Relaxed structures from a DFT study of these cases:
- Ge on Ga's site with added H near the interface of amorphous HfO2 on amorphous InGa3Zn2O8
- Ge on Ga's site near the interface of amorphous HfO2 on amorphous InGa3Zn2O8

They can include metastable forms and reference structures, such as a clean host or a free molecule. Learned potentials proposed many of the starting structures, and made any amorphous part.

A periodic cell (Ga29GeHf40In10O160Zn20, net moment 1 μB), relaxed in r2SCAN:
260
Lattice="11 0 0 0 11 0 0 0 25.96" pbc="T T T"
Ga 0.86 4.833 0.196
O 0.627 1.322 0.369
Ga 1.811 9.344 0.544
O 4.272 10.977 0.65
O 4.513 5.724 0.719
O 0.544 8.029 0.801
O 10.265 5.818 0.949
O 3.449 8.444 0.901
Zn 4.764 1.877 0.98
In 9.729 2.427 1.084
O 7.685 9.954 1.315
Zn 7.276 0.844 1.707
O 1.828 5.497 1.678
O 7.176 5.854 1.7
Zn 7.079 7.96 1.783
In 9.781 9.808 1.821
O 1.034 10.351 1.926
Ga 1.399 1.282 2.122
O 6.22 2.606 2.122
Zn 5.712 4.559 2.08
Ga 4.496 9.76 2.083
O 3.154 2.015 2.167
Ga 0.504 6.768 2.267
O 9.04 7.78 2.316
O 0.587 3.027 2.372
O 9.335 0.85 2.461
O 8.89 3.71 2.545
Ga 8.894 5.595 2.514
In 3.463 6.754 2.456
Zn 2.631 3.826 2.697
O 5.229 8.064 2.847
O 5.76 0.044 2.974
O 1.704 7.848 3.154
O 4.239 4.888 3.368
O 3.338 10.147 3.47
Zn 7.554 2.831 3.615
O 10.586 5.79 3.558
Zn 4.044 0.993 3.694
Ga 1.498 9.655 3.73
Ga 0.164 4.061 3.879
O 10.315 9.631 3.982
O 1.177 0.749 4.055
O 8.167 6.052 4.264
In 10.087 0.788 4.495
In 9.068 7.943 4.483
Ga 6.743 10.633 4.454
O 1.897 4.251 4.566
Ga 5.446 7.87 4.701
O 7.102 8.868 4.682
O 8.015 0.965 4.919
O 3.461 6.883 4.866
O 10.234 2.957 5.023
O 6.593 3.542 5.076
Ga 3.468 5.035 5.159
O 3.687 1.959 5.255
Ga 7.201 5.178 5.507
O 1.626 9.321 5.6
O 5.88 6.418 5.708
O 5.879 0.208 5.979
In 1.905 1.251 6.017
Ga 2.751 8.009 6.116
Zn 5.06 2.891 6.151
O 4.568 8.672 6.341
O 9.732 7.904 6.468
O 10.817 0.331 6.553
Ga 7.459 1.085 6.75
Zn 0.015 9.325 6.678
Ga 10.441 3.384 6.792
O 4.068 4.513 6.85
Ga 4.737 10.359 7.109
O 7.934 5.175 7.229
O 1.062 2.671 7.324
O 10.541 5.148 7.261
O 3.046 0.036 7.412
Zn 5.652 7.218 7.404
O 6.301 2.299 7.556
O 9.085 2.307 7.567
Ga 9.131 6.577 7.581
O 2.031 7.399 7.703
O 8.316 10.747 7.801
Ga 9.936 0.63 8.21
Zn 1.011 5.782 8.192
O 7.401 7.608 8.258
In 7.665 3.607 8.615
O 5.769 10.358 8.628
O 0.4 9.838 8.672
Ga 4.205 4.655 8.779
Ga 7.456 9.395 8.845
O 4.544 6.643 8.886
Ga 2.204 10.367 8.911
Zn 5.475 1.498 9.147
Zn 1.75 2.671 9.051
O 3.767 2.86 9.17
O 10.157 6.826 9.249
Ga 2.839 7.387 9.44
O 6.021 4.605 9.626
O 2.37 5.456 9.608
O 3.446 9.177 9.592
O 1.968 0.808 10.004
O 9.917 0.998 10.054
O 7.192 2.07 10.057
Ga 10.749 8.744 10.053
O 8.957 9.285 10.147
In 6.323 6.644 10.179
O 8.904 4.218 10.364
O 6.454 8.812 10.506
Ge 9.536 5.855 10.634
O 1.324 7.833 10.599
O 1.023 3.221 10.747
Ga 4.881 9.874 10.659
O 4.909 0.7 10.79
Ga 8.308 0.952 11.002
Zn 0.503 0.498 11.173
In 3.387 1.989 11.202
O 8.192 6.772 11.219
Ga 1.832 4.815 11.426
Zn 7.111 3.447 11.498
O 3.522 4.017 11.711
O 10.887 5.44 11.67
Ga 7.96 8.865 11.708
O 5.085 6.696 11.864
O 0.119 9.644 11.862
In 10.247 3.142 12.057
O 7.698 10.713 12.216
O 4.527 9.393 12.387
O 8.332 2.149 12.472
Ga 4.721 5.078 12.519
Ga 1.155 8.071 12.493
O 2.075 6.33 12.799
O 2.828 0.979 12.932
O 10.994 1.311 12.87
O 6.22 4.132 12.97
Zn 5.685 8.071 13.193
O 1.25 3.792 13.296
O 10.601 7.487 13.444
O 7.597 8.224 13.353
Zn 10.389 10.407 13.485
Zn 3.472 10.249 13.636
O 9.695 4.239 13.803
Hf 0.216 5.584 13.885
O 2.138 8.634 14.048
Hf 7.415 0.823 14.096
Hf 1.598 2.026 14.084
O 4.279 5.261 14.362
Zn 8.928 7.511 14.551
O 5.739 2.039 14.704
Hf 3.18 6.944 14.714
O 8.916 10.684 14.733
Hf 5.709 4.029 15.047
O 4.92 7.957 14.972
O 0.508 10.753 15.076
O 8.493 2.15 15.32
O 6.13 10.628 15.269
O 1.64 5.7 15.355
O 3.065 2.509 15.483
O 3.3 10.608 15.529
O 7.3 5.076 15.587
O 10.051 5.98 15.621
O 0.454 2.167 15.752
Hf 9.108 4.113 15.804
Hf 9.956 0.851 16.103
Hf 4.607 1.01 16.114
O 7.945 7.916 16.153
Hf 1.576 9.462 16.16
Hf 6.156 8.877 16.441
O 2.709 7.674 16.604
O 10.997 8.121 16.716
O 5.391 3.934 17.027
O 10.948 4.119 17.03
Hf 0.681 6.218 17.089
Hf 1.834 3 17.154
O 5.47 7.186 17.549
O 10.09 10.392 17.506
O 5.947 1.202 17.613
O 8.424 4.272 17.709
Hf 9.129 8.501 17.75
Hf 6.834 5.63 17.808
O 9.523 1.841 17.875
O 3.49 1.87 17.878
O 4.929 9.711 17.933
O 7.476 9.694 17.92
O 2.139 10.108 17.896
O 2.176 4.837 18.006
Hf 3.679 8.077 18.446
O 1.041 1.798 18.565
O 8.227 6.846 18.673
Hf 5.271 2.839 18.807
Hf 10.051 3.65 18.89
O 10.74 5.764 18.895
O 1.647 7.513 18.981
Hf 6.401 10.939 19.232
Hf 10.06 0.427 19.257
Hf 2.662 0.507 19.323
O 6.058 4.769 19.415
O 10.129 8.435 19.546
O 3.83 6.455 19.68
O 6.913 2.092 19.793
Hf 1.775 5.625 19.927
O 4.618 0.933 19.988
O 3.242 9.419 20.094
O 8.356 10.809 20.127
O 8.838 4.524 20.244
O 0.764 10.789 20.173
O 0.717 3.907 20.315
O 4.171 3.439 20.427
Hf 9.456 6.495 20.442
O 9.841 2.094 20.461
Hf 0.96 8.773 20.519
O 6.133 9.745 20.94
O 2.348 1.612 21.132
Hf 4.737 5.315 21.185
Hf 7.622 3.244 21.285
O 0.405 6.785 21.261
O 8.047 7.681 21.307
Hf 0.542 2.301 21.534
O 2.651 5.58 21.748
Hf 8.102 9.621 21.812
Hf 4.359 9.038 21.867
O 10.268 9.469 21.929
Hf 4.2 2.007 22.002
O 6.639 4.889 21.973
O 5.292 7.173 22.012
O 2.274 8.429 22.152
O 6.221 2.129 22.491
O 9.138 5.705 22.451
O 4.209 10.957 22.512
O 8.697 2.81 22.943
O 4.24 3.968 22.898
Hf 7.238 6.664 22.939
O 0.465 3.483 23.125
Hf 1.622 6.749 23.081
O 0.419 0.932 23.223
O 7.212 8.69 23.492
O 8.668 10.754 23.488
Hf 10.662 10.144 23.743
Hf 9.638 4.389 23.884
O 3.159 1.709 24.012
O 0.306 8.187 23.954
O 4.277 8.915 24.009
Hf 7.097 2.185 24.398
O 3.101 6.354 24.398
O 0.308 5.78 24.517
O 5.794 5.951 24.454
Hf 3.911 10.854 24.551
O 6.059 0.296 24.673
Hf 1.259 2.176 24.659
O 8.485 6.526 24.717
Hf 4.136 4.471 24.789
O 1.909 10.275 24.937
O 8.018 3.909 25.068
Hf 7.491 9.953 25.15
O 5.414 2.985 25.388
Hf 10.182 7.348 25.398
Hf 4.635 7.445 25.352
O 10.664 3.486 25.52
O 2.323 3.815 25.469
O 9.598 9.402 25.505
Zn 7.188 5.468 25.806
O 8.202 1.256 25.87
O 6.292 8.373 25.956

A periodic cell (Ga29GeHf40In10O160Zn20, charge +1), relaxed in r2SCAN:
260
Lattice="11 0 0 0 11 0 0 0 25.96" pbc="T T T"
O 6.307 8.398 -0.002
Ga 0.866 4.855 0.2
O 0.604 1.32 0.364
Ga 1.812 9.347 0.554
O 4.508 5.744 0.723
O 4.275 10.985 0.652
O 0.592 7.996 0.785
O 3.456 8.462 0.912
Zn 4.749 1.886 0.988
O 10.26 5.829 0.952
In 9.703 2.454 1.077
O 7.679 9.975 1.334
Zn 7.259 0.863 1.715
O 1.819 5.509 1.692
O 7.17 5.872 1.697
Zn 7.082 7.976 1.785
In 9.767 9.845 1.833
O 1.003 10.354 1.927
Ga 1.365 1.294 2.119
O 6.219 2.61 2.119
Zn 5.719 4.567 2.093
Ga 4.494 9.773 2.093
O 3.126 2.014 2.161
Ga 0.487 6.777 2.278
O 9.057 7.808 2.311
O 0.563 3.037 2.37
In 3.452 6.774 2.446
O 9.324 0.883 2.469
Ga 8.88 5.611 2.516
O 8.879 3.727 2.559
Zn 2.598 3.83 2.671
O 5.235 8.078 2.846
O 5.735 0.063 2.981
O 1.675 7.866 3.169
O 4.216 4.879 3.335
O 3.313 10.16 3.464
Zn 7.544 2.84 3.626
O 10.559 5.803 3.566
Zn 4.004 1 3.699
Ga 1.472 9.68 3.728
Ga 0.127 4.069 3.877
O 10.277 9.67 4.003
O 1.146 0.77 4.06
O 8.12 6.102 4.24
In 10.056 0.815 4.512
O 1.864 4.269 4.547
In 9.05 7.968 4.478
Ga 6.717 10.652 4.458
Ga 5.458 7.871 4.698
O 7.095 8.894 4.679
O 3.487 6.896 4.795
O 7.977 0.995 4.907
O 10.209 2.967 5.03
O 6.52 3.621 5.006
Ga 3.442 5.049 5.095
O 3.64 2.003 5.236
Ga 7.193 5.211 5.508
O 1.59 9.329 5.583
O 5.889 6.459 5.764
O 5.844 0.226 5.973
In 1.853 1.345 6.014
Ga 2.744 8.027 6.022
Zn 5.021 2.946 6.105
O 4.533 8.696 6.285
O 9.675 7.946 6.472
O 10.829 0.355 6.582
Zn 10.991 9.335 6.667
Ga 7.424 1.119 6.751
Ga 10.317 3.438 6.808
O 3.959 4.565 6.804
O 8.053 5.109 7.148
O 10.616 5.232 7.086
Ga 4.689 10.374 7.078
O 0.995 2.781 7.314
O 3 0.069 7.367
Zn 5.589 7.273 7.442
O 6.242 2.346 7.476
O 9.009 2.252 7.478
Ga 9.189 6.54 7.538
O 2.042 7.343 7.582
O 8.275 10.717 7.755
Zn 1.231 5.594 7.873
Ga 9.865 0.637 8.196
O 7.383 7.541 8.292
O 5.718 10.176 8.577
In 7.643 3.617 8.651
Ga 4.204 4.707 8.71
O 0.358 9.758 8.655
Ga 7.441 9.355 8.795
Ga 2.132 10.392 8.849
O 4.5 6.731 8.934
Zn 1.694 2.678 9.022
Zn 5.398 1.619 9.087
O 3.719 2.918 9.099
O 5.986 4.703 9.348
O 10.02 6.868 9.285
Ga 2.763 7.405 9.345
O 2.356 5.44 9.491
O 3.331 9.187 9.542
O 9.508 4.026 9.631
O 1.87 0.822 9.931
O 7.127 2.03 9.872
O 9.903 0.97 10.036
Ga 10.682 8.655 10.022
O 8.904 9.264 10.14
In 6.393 6.608 10.156
Ge 9.661 5.548 10.429
O 6.452 8.792 10.514
Ga 4.836 9.853 10.519
O 4.74 0.668 10.577
O 1.28 7.757 10.562
O 1.279 3.183 10.844
Ga 8.278 1.266 10.947
Zn 0.469 0.394 11.133
In 3.342 2.064 11.117
O 8.124 5.806 11.245
Ga 1.937 4.925 11.325
O 10.939 5.294 11.623
O 3.588 4.089 11.687
Ga 7.865 9.247 11.687
O 0.051 9.576 11.816
O 5.319 6.545 11.925
In 10.568 3.023 12.133
O 7.585 0.02 12.182
O 8.584 2.416 12.345
O 4.531 9.364 12.287
Ga 1.149 8.058 12.446
Zn 7.863 4.303 12.572
Ga 4.88 4.945 12.578
O 2.047 6.302 12.749
O 3.07 1.112 12.912
O 0.232 1.165 12.932
Zn 5.722 8.059 13.105
O 7.683 8.212 13.126
O 6.171 3.841 13.258
O 10.626 7.452 13.414
O 1.119 3.688 13.511
Zn 3.482 10.277 13.514
Zn 10.372 10.399 13.454
O 9.466 4.417 13.724
Hf 0.181 5.553 13.872
O 2.169 8.651 13.959
Hf 7.343 0.909 14.129
Hf 1.867 1.965 14.219
O 4.229 5.269 14.329
Zn 9.018 7.712 14.455
Hf 3.166 6.945 14.646
O 8.826 10.744 14.647
O 4.956 7.917 14.885
O 5.687 1.895 15.002
O 0.238 10.435 15.155
O 6.173 10.507 15.2
O 8.555 2.191 15.277
Hf 5.301 3.845 15.27
O 1.611 5.765 15.303
O 2.999 10.917 15.324
O 3.172 2.9 15.508
O 10.036 5.935 15.635
O 7.055 4.947 15.709
Hf 8.929 4.18 15.809
O 0.708 1.833 15.876
Hf 9.951 0.81 16.084
O 8.056 7.983 16.058
Hf 1.573 9.425 16.155
Hf 4.691 0.587 16.315
Hf 6.185 8.74 16.355
O 2.733 7.68 16.553
O 10.995 8.087 16.796
O 10.954 4.01 16.954
Hf 0.632 6.161 17.051
Hf 1.873 2.974 17.209
O 5.268 3.993 17.259
O 4.703 9.758 17.397
O 9.907 10.387 17.538
O 5.495 7.187 17.578
O 6.035 1.145 17.724
O 8.421 4.263 17.741
Hf 9.087 8.476 17.792
O 3.509 1.749 17.857
O 9.58 1.839 17.858
Hf 6.771 5.539 17.891
O 2.082 10.144 17.875
O 2.148 4.841 17.988
O 7.317 9.557 18.023
Hf 3.672 8.047 18.413
O 1.063 1.799 18.679
O 8.2 6.804 18.668
Hf 5.277 2.764 18.904
Hf 10.093 3.629 18.876
O 10.745 5.736 18.872
O 1.693 7.532 19.014
Hf 10.173 0.457 19.242
Hf 2.698 0.472 19.359
Hf 6.573 10.998 19.367
O 6.147 4.665 19.568
O 3.862 6.389 19.631
O 10.114 8.386 19.57
O 6.985 2.068 19.861
Hf 1.8 5.63 19.918
O 4.674 0.926 20.019
O 3.478 9.42 19.988
O 8.882 4.493 20.247
O 0.828 10.723 20.182
O 8.478 10.8 20.154
O 0.749 3.923 20.321
Hf 9.453 6.459 20.443
O 9.893 2.084 20.466
O 4.143 3.425 20.457
Hf 0.9 8.731 20.544
O 6.224 9.792 21.013
O 2.371 1.579 21.155
Hf 4.738 5.309 21.22
Hf 7.62 3.304 21.317
O 0.401 6.751 21.273
O 8.077 7.675 21.324
Hf 0.579 2.326 21.54
O 2.672 5.603 21.744
Hf 4.411 9.047 21.857
Hf 8.183 9.611 21.857
O 5.315 7.186 21.995
O 10.323 9.451 21.964
Hf 4.198 2.012 22.055
O 6.625 4.902 22.061
O 2.317 8.429 22.079
O 9.131 5.682 22.444
O 6.215 2.15 22.512
O 4.216 10.957 22.521
O 4.227 3.982 22.924
O 8.688 2.834 22.966
Hf 7.262 6.674 22.957
O 0.471 3.496 23.138
Hf 1.65 6.765 23.085
O 0.448 0.946 23.229
O 7.269 8.696 23.521
O 8.726 10.758 23.515
Hf 10.72 10.161 23.784
Hf 9.641 4.403 23.909
O 3.169 1.71 24.033
O 0.352 8.198 23.967
O 4.287 8.914 24.005
Hf 7.093 2.199 24.413
O 3.116 6.369 24.401
O 0.327 5.791 24.515
O 5.808 5.974 24.473
Hf 3.921 10.848 24.558
O 6.067 0.3 24.669
Hf 1.262 2.194 24.672
O 8.521 6.492 24.715
Hf 4.141 4.492 24.819
O 1.905 10.277 24.944
O 8.046 3.89 25.129
Hf 7.517 9.984 25.168
O 5.416 3.001 25.403
Hf 10.205 7.358 25.403
Hf 4.655 7.463 25.364
O 10.681 3.5 25.533
O 2.333 3.825 25.493
O 9.632 9.41 25.537
Zn 7.201 5.466 25.81
O 8.198 1.24 25.872

A periodic cell (Ga29GeHf40In10O160Zn20, charge +1), relaxed in r2SCAN:
260
Lattice="11 0 0 0 11 0 0 0 25.96" pbc="T T T"
O 6.296 8.403 0
Ga 0.862 4.859 0.201
O 0.585 1.32 0.359
Ga 1.809 9.342 0.554
O 4.5 5.742 0.731
O 4.287 10.98 0.657
O 0.582 7.999 0.796
O 3.453 8.458 0.921
Zn 4.749 1.885 0.976
O 10.257 5.832 0.957
In 9.693 2.459 1.075
O 7.675 9.972 1.335
Zn 7.255 0.856 1.728
O 1.814 5.514 1.694
O 7.164 5.867 1.685
Zn 7.073 7.968 1.78
In 9.761 9.843 1.828
O 0.996 10.356 1.919
Ga 1.352 1.3 2.107
O 3.114 2.024 2.136
O 6.206 2.606 2.136
Zn 5.715 4.566 2.073
Ga 4.509 9.762 2.094
Ga 0.476 6.772 2.288
O 9.039 7.804 2.312
O 0.554 3.041 2.372
In 3.448 6.776 2.448
O 9.314 0.887 2.471
Ga 8.866 5.621 2.517
O 8.877 3.735 2.561
Zn 2.587 3.836 2.671
O 5.252 8.069 2.855
O 5.739 0.054 2.992
O 1.662 7.86 3.181
O 4.232 4.864 3.34
O 3.312 10.163 3.447
Zn 7.547 2.852 3.618
O 10.53 5.804 3.576
Zn 3.979 1.002 3.658
Ga 1.47 9.68 3.71
Ga 0.121 4.071 3.887
O 1.145 0.766 4.042
O 10.269 9.662 3.992
O 8.063 6.126 4.231
In 10.049 0.805 4.508
O 1.858 4.335 4.522
In 9.033 7.973 4.478
Ga 6.693 10.634 4.485
Ga 5.461 7.805 4.716
O 7.071 8.877 4.748
O 3.517 6.918 4.768
O 7.973 0.96 4.928
O 10.225 2.947 5.038
O 6.558 3.619 5.034
Ga 3.477 5.047 5.082
O 3.59 2.073 5.173
Ga 7.233 5.219 5.554
O 1.627 9.37 5.567
O 5.82 6.354 5.8
O 5.785 0.295 5.952
In 1.853 1.268 6.001
Zn 5.145 2.664 5.967
Ga 2.755 8.039 6.01
O 4.547 8.691 6.292
O 9.752 7.886 6.437
O 10.811 0.311 6.55
Zn 0.024 9.306 6.648
Ga 7.475 1.105 6.781
Ga 10.365 3.375 6.831
O 3.537 4.752 6.923
O 10.878 5.134 7.048
O 8.24 5.099 7.107
Ga 4.688 10.367 7.08
O 1.021 2.664 7.331
O 2.998 0.067 7.367
Ga 9.55 6.389 7.447
O 9.038 2.21 7.492
O 6.272 2.348 7.472
Zn 1.704 5.339 7.461
O 2.001 7.35 7.535
Zn 5.523 7.251 7.46
O 8.281 10.688 7.761
Ga 9.901 0.567 8.208
O 7.233 7.6 8.318
In 7.669 3.632 8.631
O 5.709 10.317 8.581
O 0.322 9.796 8.652
Ga 4.189 4.721 8.793
Ga 7.381 9.374 8.811
Ga 2.124 10.387 8.854
Zn 1.736 2.663 9.036
O 4.459 6.738 8.982
Zn 5.429 1.558 9.103
O 3.763 2.9 9.112
O 6.018 4.755 9.238
O 10.003 6.879 9.251
Ga 2.687 7.369 9.31
O 9.555 4.043 9.545
O 2.362 5.423 9.505
O 3.318 9.169 9.511
O 7.133 2.065 9.873
O 1.897 0.804 9.957
O 9.912 0.958 10.04
Ga 10.646 8.661 10.014
In 6.41 6.648 10.126
O 8.873 9.259 10.149
Ge 9.683 5.544 10.386
O 6.407 8.871 10.543
O 1.241 7.777 10.553
Ga 4.766 9.853 10.563
O 4.771 0.667 10.659
Ga 8.292 1.293 10.94
O 1.317 3.171 10.856
Zn 0.479 0.395 11.148
In 3.368 2.071 11.143
O 8.141 5.789 11.199
Ga 1.951 4.937 11.31
O 10.938 5.279 11.608
O 3.614 4.104 11.683
Ga 7.841 9.291 11.695
O 0.031 9.586 11.827
O 5.394 6.531 11.924
In 10.598 3.033 12.119
O 7.598 0.068 12.201
O 8.621 2.475 12.296
O 4.427 9.303 12.303
Ga 1.129 8.067 12.443
Zn 7.87 4.328 12.555
Ga 4.906 4.951 12.584
O 2.038 6.317 12.742
O 3.072 1.122 12.939
O 0.233 1.171 12.945
Zn 5.703 8.06 13.103
O 7.661 8.249 13.13
O 6.191 3.841 13.276
O 10.6 7.45 13.403
O 1.116 3.699 13.519
Zn 3.446 10.278 13.536
Zn 10.358 10.411 13.462
O 9.455 4.439 13.738
Hf 0.169 5.561 13.87
O 2.126 8.65 13.985
Hf 7.322 0.908 14.152
Hf 1.855 1.977 14.228
O 4.229 5.28 14.324
Zn 9 7.732 14.445
Hf 3.152 6.952 14.644
O 8.812 10.746 14.665
O 4.943 7.924 14.889
O 5.669 1.901 15.018
O 0.223 10.44 15.166
O 6.158 10.512 15.205
O 8.544 2.199 15.278
Hf 5.293 3.854 15.275
O 1.604 5.77 15.302
O 2.984 10.917 15.344
O 3.16 2.912 15.521
O 10.036 5.939 15.647
O 7.045 4.96 15.721
Hf 8.918 4.193 15.805
O 0.7 1.836 15.887
Hf 9.941 0.817 16.091
O 8.05 7.988 16.058
Hf 1.554 9.423 16.163
Hf 4.674 0.591 16.326
Hf 6.176 8.74 16.358
O 2.724 7.679 16.559
O 10.986 8.089 16.806
O 10.951 4.012 16.963
Hf 0.628 6.161 17.052
Hf 1.866 2.977 17.218
O 5.261 3.996 17.266
O 4.698 9.76 17.407
O 9.902 10.391 17.544
O 5.489 7.191 17.582
O 6.028 1.147 17.729
O 8.415 4.268 17.744
Hf 9.081 8.479 17.793
O 3.501 1.748 17.864
O 9.57 1.842 17.865
Hf 6.765 5.542 17.896
O 2.077 10.135 17.888
O 2.144 4.845 17.993
O 7.311 9.561 18.024
Hf 3.664 8.053 18.415
O 1.056 1.796 18.689
O 8.194 6.809 18.672
Hf 5.271 2.765 18.907
Hf 10.083 3.633 18.878
O 10.741 5.741 18.878
O 1.687 7.535 19.022
Hf 10.167 0.46 19.247
Hf 2.691 0.469 19.365
Hf 6.567 10.998 19.369
O 6.144 4.664 19.575
O 3.857 6.392 19.634
O 10.108 8.391 19.574
O 6.979 2.069 19.864
Hf 1.794 5.632 19.921
O 4.668 0.928 20.025
O 3.471 9.422 19.996
O 0.82 10.728 20.195
O 8.471 10.803 20.159
O 0.744 3.925 20.324
O 8.875 4.499 20.251
Hf 9.448 6.465 20.444
O 9.883 2.089 20.47
O 4.136 3.427 20.46
Hf 0.895 8.733 20.546
O 6.217 9.793 21.016
O 2.367 1.579 21.161
Hf 4.733 5.312 21.221
Hf 7.614 3.308 21.316
O 0.395 6.755 21.279
O 8.071 7.679 21.328
Hf 0.574 2.326 21.537
O 2.667 5.606 21.747
Hf 4.406 9.049 21.86
Hf 8.176 9.616 21.86
O 5.31 7.189 22
O 10.313 9.451 21.972
Hf 4.194 2.012 22.055
O 6.62 4.905 22.067
O 2.311 8.432 22.084
O 9.127 5.687 22.448
O 6.21 2.153 22.514
O 4.211 10.959 22.527
O 4.221 3.982 22.926
O 8.684 2.835 22.966
Hf 7.256 6.678 22.958
O 0.467 3.496 23.139
Hf 1.645 6.769 23.086
O 0.444 0.947 23.231
O 7.261 8.7 23.524
O 8.719 10.764 23.52
Hf 10.713 10.164 23.787
Hf 9.641 4.403 23.905
O 3.167 1.713 24.041
O 0.353 8.204 23.976
O 4.28 8.914 24.01
Hf 7.093 2.2 24.411
O 3.11 6.367 24.406
O 0.322 5.794 24.516
O 5.8 5.975 24.477
Hf 3.919 10.849 24.562
O 6.064 0.305 24.668
Hf 1.256 2.196 24.672
O 8.515 6.502 24.717
Hf 4.134 4.492 24.818
O 1.906 10.281 24.951
O 8.049 3.888 25.131
Hf 7.51 9.986 25.17
O 5.419 3.007 25.409
Hf 10.201 7.359 25.406
Hf 4.648 7.462 25.365
O 10.678 3.505 25.535
O 2.328 3.827 25.495
O 9.625 9.412 25.539
Zn 7.2 5.464 25.8
O 8.188 1.243 25.881
